Relaxed surfaces of Ba6Ag5 (Immm)

Miller indices refer to the conventional cell with roughly a = 5.8 Å, b = 8.3 Å, c = 17.5 Å. A slab's termination, or an adsorbate's site, needn't be the most stable one. Unless it was free, the lattice is the bulk crystal's, which may come from another functional.

A (001) slab (5 Ag and 6 Ba atoms), relaxed in RPBE with the first 4 atoms held:
11
Lattice="5.9404 0 0 0 8.4372 0 0 0 21.7818" pbc="T T F"
Ag 0 0 10.91
Ba 2.97 2.083 10.866
Ag 0 4.219 10.948
Ba 2.97 6.354 10.866
Ba 0 2.113 7.946
Ba 0 6.324 7.946
Ag 2.97 0 8.093
Ag 2.97 4.219 8.08
Ag 2.97 0 13.695
Ba 0 2.042 13.852
Ba 0 6.395 13.852

A (001) slab with H added as an adsorbate (10 Ag, 12 Ba and 1 H atoms), relaxed in RPBE with the first 16 atoms held:
23
Lattice="5.9404 8.4372 0 -5.9404 8.4372 0 0 0 21.7818" pbc="T T F"
Ba 0 2.113 6.696
Ba 0 6.324 6.696
Ba 0 10.55 6.696
Ba 0 14.762 6.696
Ag -2.97 4.219 6.83
Ag 2.97 4.219 6.83
Ag -2.97 8.437 6.843
Ag 2.97 8.437 6.843
Ba -2.97 6.354 9.616
Ba 2.97 6.354 9.616
Ba -2.97 10.52 9.616
Ba 2.97 10.52 9.616
Ag 0 0 9.66
Ag 0 4.219 9.698
Ag 0 8.437 9.66
Ag 0 12.656 9.698
Ag -2.97 8.437 12.453
Ag 2.97 8.437 12.453
Ba 0 10.467 12.585
Ba 0 14.845 12.585
Ba 0 2.153 12.759
Ba 0 6.284 12.759
H 0 4.219 14.087

A (001) slab with H added as an adsorbate (10 Ag, 12 Ba and 1 H atoms), relaxed in RPBE with the first 16 atoms held:
23
Lattice="5.9404 8.4372 0 -5.9404 8.4372 0 0 0 21.7818" pbc="T T F"
Ba 0 2.113 6.696
Ba 0 6.324 6.696
Ba 0 10.55 6.696
Ba 0 14.762 6.696
Ag -2.97 4.219 6.83
Ag 2.97 4.219 6.83
Ag -2.97 8.437 6.843
Ag 2.97 8.437 6.843
Ba -2.97 6.354 9.616
Ba 2.97 6.354 9.616
Ba -2.97 10.52 9.616
Ba 2.97 10.52 9.616
Ag 0 0 9.66
Ag 0 4.219 9.698
Ag 0 8.437 9.66
Ag 0 12.656 9.698
H -2.97 6.386 12.326
Ag 2.97 8.426 12.434
Ag -2.97 8.471 12.366
Ba 0.059 2.046 12.601
Ba -0.273 6.364 12.59
Ba -0.059 10.483 12.601
Ba 0.273 14.801 12.59

A (001) slab with S added as an adsorbate (10 Ag, 12 Ba and 1 S atoms), relaxed in RPBE with the first 16 atoms held:
23
Lattice="5.9404 8.4372 0 -5.9404 8.4372 0 0 0 21.7818" pbc="T T F"
Ba 0 2.113 6.696
Ba 0 6.324 6.696
Ba 0 10.55 6.696
Ba 0 14.762 6.696
Ag -2.97 4.219 6.83
Ag 2.97 4.219 6.83
Ag -2.97 8.437 6.843
Ag 2.97 8.437 6.843
Ba -2.97 6.354 9.616
Ba 2.97 6.354 9.616
Ba -2.97 10.52 9.616
Ba 2.97 10.52 9.616
Ag 0 0 9.66
Ag 0 4.219 9.698
Ag 0 8.437 9.66
Ag 0 12.656 9.698
S 2.97 4.225 12.414
Ag -2.97 8.177 12.49
Ag 2.97 8.693 12.485
Ba 0.396 2.151 12.619
Ba 0.4 6.281 12.622
Ba -0.396 10.588 12.619
Ba -0.4 14.718 12.622

A (001) slab (10 Ag and 12 Ba atoms), relaxed in RPBE with the first 16 atoms held:
22
Lattice="5.9404 8.4372 0 -5.9404 8.4372 0 0 0 21.7818" pbc="T T F"
Ba 0 2.113 6.696
Ba 0 6.324 6.696
Ba 0 10.55 6.696
Ba 0 14.762 6.696
Ag -2.97 4.219 6.83
Ag 2.97 4.219 6.83
Ag -2.97 8.437 6.843
Ag 2.97 8.437 6.843
Ba -2.97 6.354 9.616
Ba 2.97 6.354 9.616
Ba -2.97 10.52 9.616
Ba 2.97 10.52 9.616
Ag 0 0 9.66
Ag 0 4.219 9.698
Ag 0 8.437 9.66
Ag 0 12.656 9.698
Ag -2.97 8.423 12.441
Ag 2.97 8.451 12.44
Ba 0.004 2.046 12.601
Ba 0.005 6.392 12.601
Ba -0.004 10.483 12.601
Ba -0.005 14.829 12.601

A (001) slab with CO added as an adsorbate (10 Ag, 12 Ba, 1 C and 1 O atoms), relaxed in RPBE with the first 16 atoms held:
24
Lattice="5.9404 8.4372 0 -5.9404 8.4372 0 0 0 21.7818" pbc="T T F"
Ba 0 2.113 6.696
Ba 0 6.324 6.696
Ba 0 10.55 6.696
Ba 0 14.762 6.696
Ag -2.97 4.219 6.83
Ag 2.97 4.219 6.83
Ag -2.97 8.437 6.843
Ag 2.97 8.437 6.843
Ba -2.97 6.354 9.616
Ba 2.97 6.354 9.616
Ba -2.97 10.52 9.616
Ba 2.97 10.52 9.616
Ag 0 0 9.66
Ag 0 4.219 9.698
Ag 0 8.437 9.66
Ag 0 12.656 9.698
C -2.663 4.828 12.081
Ag 2.953 8.401 12.447
Ag -3.009 8.86 12.539
Ba 0.542 14.837 12.534
Ba -0.43 2.395 12.622
Ba -0.386 6.469 12.555
Ba 0.113 10.617 12.55
O -2.1 4.421 13.171

A (001) slab with CO added as an adsorbate (10 Ag, 12 Ba, 1 C and 1 O atoms), relaxed in RPBE with the first 16 atoms held:
24
Lattice="5.9404 8.4372 0 -5.9404 8.4372 0 0 0 21.7818" pbc="T T F"
Ba 0 2.113 6.696
Ba 0 6.324 6.696
Ba 0 10.55 6.696
Ba 0 14.762 6.696
Ag -2.97 4.219 6.83
Ag 2.97 4.219 6.83
Ag -2.97 8.437 6.843
Ag 2.97 8.437 6.843
Ba -2.97 6.354 9.616
Ba 2.97 6.354 9.616
Ba -2.97 10.52 9.616
Ba 2.97 10.52 9.616
Ag 0 0 9.66
Ag 0 4.219 9.698
Ag 0 8.437 9.66
Ag 0 12.656 9.698
C -2.968 12.258 11.88
Ag 2.969 8.597 12.429
Ba 0.482 1.958 12.506
Ba -0.481 10.399 12.508
Ba 0.532 6.064 12.603
Ag -2.968 7.965 12.59
Ba -0.522 14.508 12.6
O 2.978 4.694 12.848

A (001) slab with CO added as an adsorbate (10 Ag, 12 Ba, 1 C and 1 O atoms), relaxed in RPBE with the first 16 atoms held:
24
Lattice="5.9404 8.4372 0 -5.9404 8.4372 0 0 0 21.7818" pbc="T T F"
Ba 0 2.113 6.696
Ba 0 6.324 6.696
Ba 0 10.55 6.696
Ba 0 14.762 6.696
Ag -2.97 4.219 6.83
Ag 2.97 4.219 6.83
Ag -2.97 8.437 6.843
Ag 2.97 8.437 6.843
Ba -2.97 6.354 9.616
Ba 2.97 6.354 9.616
Ba -2.97 10.52 9.616
Ba 2.97 10.52 9.616
Ag 0 0 9.66
Ag 0 4.219 9.698
Ag 0 8.437 9.66
Ag 0 12.656 9.698
C -1.998 4.057 11.613
Ag -3.158 8.406 12.403
Ag 2.458 8.489 12.425
Ba -0.12 6.11 12.469
Ba -0.489 1.883 12.592
Ba -0.422 10.337 12.607
O -1.593 4.12 13.008
Ba 2.009 13.55 13.179

A (001) slab (20 Ag and 24 Ba atoms), relaxed in r2SCAN:
44
Lattice="5.7671 0 0 0 16.3331 0 0 0 33.0839" pbc="T T F"
Ba 0 2.167 8.029
Ba 0 14.166 8.029
Ag 2.884 0 8.326
Ba 2.884 6.007 10.543
Ba 2.884 10.326 10.543
Ag 0 0 10.614
Ag 0 3.953 10.914
Ag 0 12.38 10.914
Ba 2.884 1.949 11.022
Ag 0 8.167 10.951
Ba 2.884 14.384 11.022
Ag 2.884 8.167 13.398
Ag 2.884 4.208 13.596
Ba 0 6.115 13.588
Ba 0 10.218 13.588
Ag 2.884 12.125 13.596
Ba 0 2.07 13.712
Ba 0 14.263 13.712
Ag 2.884 0 13.857
Ba 2.884 2.175 16.542
Ag 0 4.163 16.542
Ba 2.884 6.146 16.542
Ba 2.884 10.187 16.542
Ag 0 12.17 16.542
Ba 2.884 14.158 16.542
Ag 2.884 0 19.226
Ba 0 2.07 19.372
Ba 0 14.263 19.372
Ag 2.884 4.208 19.488
Ba 0 6.115 19.496
Ba 0 10.218 19.496
Ag 2.884 12.125 19.488
Ag 2.884 8.167 19.686
Ba 2.884 1.949 22.062
Ag 0 8.167 22.132
Ba 2.884 14.384 22.062
Ag 0 3.953 22.17
Ag 0 12.38 22.17
Ag 0 0 22.47
Ba 2.884 6.007 22.541
Ba 2.884 10.326 22.541
Ag 2.884 0 24.758
Ba 0 2.167 25.055
Ba 0 14.166 25.055

A (001) slab (10 Ag and 12 Ba atoms), relaxed in r2SCAN with the first 7 atoms held:
22
Lattice="5.7671 0 0 0 8.1665 0 0 0 30.2192" pbc="T T F"
Ag 2.884 0 13.677
Ba 0 1.997 13.677
Ba 0 6.169 13.677
Ag 0 4.083 16.542
Ag 0 0 16.558
Ba 2.884 2.021 16.595
Ba 2.884 6.145 16.595
Ba 0 2.038 7.878
Ba 0 6.129 7.878
Ag 2.884 0 8.194
Ag 2.884 4.083 8.196
Ag 0 0 10.649
Ag 0 4.083 10.676
Ba 2.884 2.03 10.824
Ba 2.884 6.137 10.824
Ba 0 2.041 19.39
Ba 0 6.126 19.39
Ag 2.884 0 19.575
Ag 2.884 4.083 19.608
Ag 0 4.083 22.036
Ba 2.884 2.091 22.353
Ba 2.884 6.075 22.353

A (011) slab (10 Ag and 12 Ba atoms), relaxed in r2SCAN with the first 8 atoms held:
22
Lattice="5.7671 0 0 2.8835 9.558 0 0 0 29.3313" pbc="T T F"
Ag 2.884 6.953 12.204
Ba 5.767 0.853 12.78
Ag 5.767 4.334 13.442
Ba 5.767 7.784 14.047
Ba 2.884 5.263 15.284
Ag 2.884 8.712 15.889
Ba 5.767 2.636 16.552
Ag 5.767 6.094 17.127
Ba 2.884 2.386 7.975
Ba 2.884 8.839 9.089
Ag 2.884 5.464 9.187
Ag 5.767 2.61 9.889
Ba 5.767 6.092 10.457
Ag 2.884 0.147 10.789
Ba 2.884 3.433 11.809
Ba 2.884 0.056 17.522
Ag 2.884 3.342 18.542
Ba 2.884 6.955 18.874
Ag 5.767 0.879 19.443
Ag 5.767 7.583 20.145
Ba 5.767 4.207 20.242
Ba 2.884 1.102 21.356

A (121) slab (20 Ag and 24 Ba atoms), relaxed in r2SCAN with the first 14 atoms held:
44
Lattice="9.9835 0 0 -3.312 12.4587 0 0 0 27.8173" pbc="T T F"
Ba 0.849 3.575 12.237
Ag 2.499 6.671 12.273
Ba 4.148 9.766 12.308
Ba -0.854 7.141 13.34
Ba 5.777 0.894 13.373
Ag 7.5 3.993 13.366
Ag 0.838 10.23 13.363
Ba 4.197 4.436 14.445
Ag 2.475 1.337 14.451
Ag 5.825 7.559 14.454
Ba -2.467 10.648 14.477
Ba 2.515 8.023 15.509
Ag 4.164 11.118 15.545
Ba 9.126 1.754 15.58
Ba 4.001 1.077 7.787
Ba 7.478 7.284 7.753
Ag 5.273 4.391 8.368
Ag -1.35 10.601 8.426
Ba 2.092 5.09 8.74
Ba 5.524 11.451 8.689
Ag 0.953 1.888 9.22
Ba 7.583 2.766 10.006
Ba 0.979 8.962 10.036
Ag 2.505 12.135 10.24
Ag -0.856 5.947 10.266
Ag 4.075 2.951 10.667
Ag 7.464 9.19 10.691
Ba 5.711 6.166 11.239
Ba -0.892 12.338 11.312
Ba 7.555 5.451 16.505
Ba 0.952 11.623 16.579
Ag -0.801 8.598 17.126
Ag 5.9 2.379 17.15
Ag 4.158 5.653 17.577
Ag -2.464 11.841 17.551
Ba 2.392 2.563 17.812
Ba 5.683 8.826 17.781
Ag 9.022 3.441 18.598
Ba 7.883 0.239 19.078
Ba 1.139 6.338 19.128
Ag 4.701 0.939 19.45
Ag 8.013 7.187 19.392
Ba 5.973 4.253 20.031
Ba -0.815 10.504 20.064
